Relaxed structures: P-3m1 MgBr2(0001) on Cmcm DyCl3(021)

3 cells of MgBr2(0001) on 1 of DyCl3(021), with [11-20] along [100]; the film is strained by +3.9% and −1.2% in the plane and −0.3% along its normal. The learned potential PET-MAD placed the film on the substrate, for up to three pairs of terminations. DFT then relaxed up to 6 Å on each side of the interface, with the rest of the substrate held and the rest of the film rigid, and the same atoms of each slab alone.

The interface (18 Br, 24 Cl, 8 Dy and 9 Mg atoms), relaxed in r2SCAN+rVV10:
59
Lattice="3.7769 0 0 1.8885 10.3164 0 0 0 51.84" pbc="T T F"
Cl 1.887 9.673 6.737
Cl 3.778 2.232 8.267
Dy 1.887 0.299 8.384
Cl 3.776 7.738 8.893
Cl 1.888 10.03 10.3
Cl 3.778 5.176 10.642
Dy 1.887 7.187 10.858
Cl 1.888 2.533 11.588
Cl 3.776 8.212 12.399
Dy 3.777 3.573 13.121
Cl 1.889 5.583 13.29
Cl 3.777 0.73 13.729
Cl 1.888 3.036 15.066
Cl 1.889 8.5 15.504
Dy 1.888 0.193 15.673
Cl 3.777 5.885 16.439
Cl 3.777 1.254 17.195
Dy 1.889 6.946 17.961
Cl 3.777 8.956 18.13
Cl 1.888 4.104 18.568
Cl 3.777 6.409 19.905
Cl 1.889 1.557 20.344
Dy 3.777 3.567 20.513
Cl 1.887 9.25 21.22
Cl 1.888 4.612 22.052
Dy 3.776 10.276 22.767
Cl 3.776 1.974 22.979
Cl 3.776 7.426 23.294
Cl 1.887 9.714 24.713
Dy 1.888 6.838 25.204
Cl 3.777 4.911 25.367
Cl 3.777 7.824 26.805
Br 3.783 3.079 29.7
Br 1.893 6.497 29.72
Br 3.785 9.97 29.715
Mg 1.895 1.931 31.192
Mg 3.782 5.358 31.202
Mg 1.896 8.816 31.192
Br 3.783 0.786 32.682
Br 1.894 4.213 32.687
Br 3.784 7.661 32.673
Br 3.78 2.997 35.931
Br 1.892 6.436 35.931
Br 3.78 9.875 35.931
Mg 1.893 1.855 37.415
Mg 3.781 5.293 37.415
Mg 1.893 8.732 37.415
Br 3.782 0.71 38.897
Br 1.893 4.149 38.897
Br 3.782 7.587 38.897
Br 3.785 2.934 42.132
Br 1.896 6.373 42.132
Br 3.785 9.812 42.132
Mg 1.895 1.787 43.612
Mg 3.783 5.226 43.612
Mg 1.895 8.665 43.612
Br 3.786 0.641 45.103
Br 1.897 4.08 45.103
Br 3.786 7.519 45.103

The strained slab of P-3m1 MgBr2(0001) alone (18 Br and 9 Mg atoms), relaxed in r2SCAN+rVV10:
27
Lattice="3.7769 0 0 1.8885 10.3164 0 0 0 28.8" pbc="T T F"
Br 3.777 3.074 6.707
Br 1.892 6.511 6.707
Br 3.78 9.951 6.705
Mg 1.889 1.929 8.194
Mg 3.779 5.368 8.196
Mg 1.889 8.807 8.194
Br 3.78 0.777 9.674
Br 1.893 4.216 9.674
Br 3.78 7.654 9.675
Br 3.779 2.98 12.922
Br 1.891 6.418 12.922
Br 3.779 9.857 12.922
Mg 1.892 1.837 14.406
Mg 3.78 5.276 14.406
Mg 1.892 8.715 14.406
Br 3.781 0.692 15.888
Br 1.892 4.131 15.888
Br 3.781 7.57 15.888
Br 3.784 2.917 19.124
Br 1.895 6.355 19.124
Br 3.784 9.794 19.124
Mg 1.894 1.77 20.604
Mg 3.782 5.208 20.604
Mg 1.894 8.647 20.604
Br 3.785 0.624 22.095
Br 1.896 4.063 22.095
Br 3.785 7.501 22.095

The interface (18 Br, 24 Cl, 8 Dy and 9 Mg atoms), relaxed in r2SCAN+rVV10:
59
Lattice="3.7769 0 0 1.8885 10.3164 0 0 0 51.84" pbc="T T F"
Cl 3.775 8.03 6.728
Cl 3.777 5.16 8.189
Dy 1.886 7.153 8.457
Cl 1.889 2.513 9.164
Cl 3.777 8.308 9.963
Dy 3.777 3.561 10.681
Cl 1.89 5.592 10.86
Cl 3.776 0.729 11.304
Cl 1.888 3.036 12.644
Cl 1.889 8.5 13.083
Dy 1.888 0.193 13.252
Cl 3.777 5.885 14.017
Cl 3.777 1.254 14.774
Dy 1.889 6.946 15.539
Cl 3.777 8.956 15.708
Cl 1.888 4.104 16.147
Cl 3.777 6.409 17.484
Cl 1.889 1.557 17.922
Dy 3.777 3.567 18.091
Cl 1.889 9.258 18.857
Cl 1.888 4.628 19.614
Dy 1.888 0.003 20.379
Cl 3.777 2.013 20.548
Cl 3.779 7.474 21.012
Cl 1.889 9.765 22.33
Cl 3.78 4.931 22.771
Dy 1.891 6.957 22.969
Cl 1.892 2.227 23.548
Cl 3.78 7.984 24.503
Dy 3.782 3.326 25.102
Cl 1.892 5.307 25.448
Cl 1.896 2.345 26.755
Br 1.931 0.174 29.695
Br 3.817 3.638 29.694
Br 1.931 7.057 29.674
Mg 1.93 2.476 31.17
Mg 3.819 5.919 31.174
Mg 1.931 9.349 31.171
Br 3.82 1.331 32.654
Br 1.931 4.77 32.659
Br 3.82 8.2 32.657
Br 1.945 2.562 35.93
Br 3.834 6 35.93
Br 1.945 9.439 35.93
Mg 3.835 1.419 37.414
Mg 1.946 4.858 37.414
Mg 3.835 8.296 37.414
Br 1.947 0.274 38.896
Br 3.835 3.713 38.896
Br 1.947 7.152 38.896
Br 1.95 2.498 42.131
Br 3.838 5.937 42.131
Br 1.95 9.376 42.131
Mg 3.837 1.351 43.611
Mg 1.948 4.79 43.611
Mg 3.837 8.229 43.611
Br 1.951 0.206 45.103
Br 3.839 3.644 45.103
Br 1.951 7.083 45.103
